Relaxed point defects in V2Re (I4/mmm)

Each is one defect in a periodic cell, named by the atoms that it adds and removes. Nearby atoms may have rearranged, and its site needn't be the most stable one. Unless it was free, the lattice is the bulk crystal's, which may come from another functional.

One interstitial H atom (HRe4V8), relaxed in r2SCAN with the lattice free:
13
Lattice="-6.0416 6.0416 -0.0097 4.5349 -4.5349 4.5379 12.0778 -6.0471 0.0146" pbc="T T T"
V 4.487 -1.537 1.443
V -4.488 4.504 1.431
V 10.566 -4.561 1.475
V 1.508 1.486 1.464
H 6.039 -1.538 2.229
V 6.04 -3.089 3.014
V 9.058 -3.053 2.992
V -0.002 0.018 3.007
V 3.022 -0.027 2.983
Re 13.597 -7.587 4.508
Re 7.555 -4.557 4.498
Re 10.566 -4.556 4.496
Re 4.52 -1.55 4.493
